Relaxed crystal structures

LiLaW2O8 (P-1), relaxed in r2SCAN:
{"group": "P-1", "cell": {"a": 7.134, "b": 7.401, "c": 7.599, "alpha": 114.19, "beta": 115.54, "gamma": 91.03}, "sites": [["Li", "2i", 0.2549, 0.1711, 0.0014], ["La", "2i", 0.1834, 0.7868, 0.4579], ["W", "2i", 0.2554, 0.7931, 0.0237], ["W", "2i", 0.3575, 0.4014, 0.7175], ["O", "2i", 0.0385, 0.802, 0.0847], ["O", "2i", 0.1404, 0.493, 0.8049], ["O", "2i", 0.1823, 0.1487, 0.5711], ["O", "2i", 0.1808, 0.8658, 0.8102], ["O", "2i", 0.2945, 0.4875, 0.5204], ["O", "2i", 0.3854, 0.6691, 0.2534], ["O", "2i", 0.4417, 0.0305, 0.2446], ["O", "2i", 0.485, 0.3277, 0.013]]}
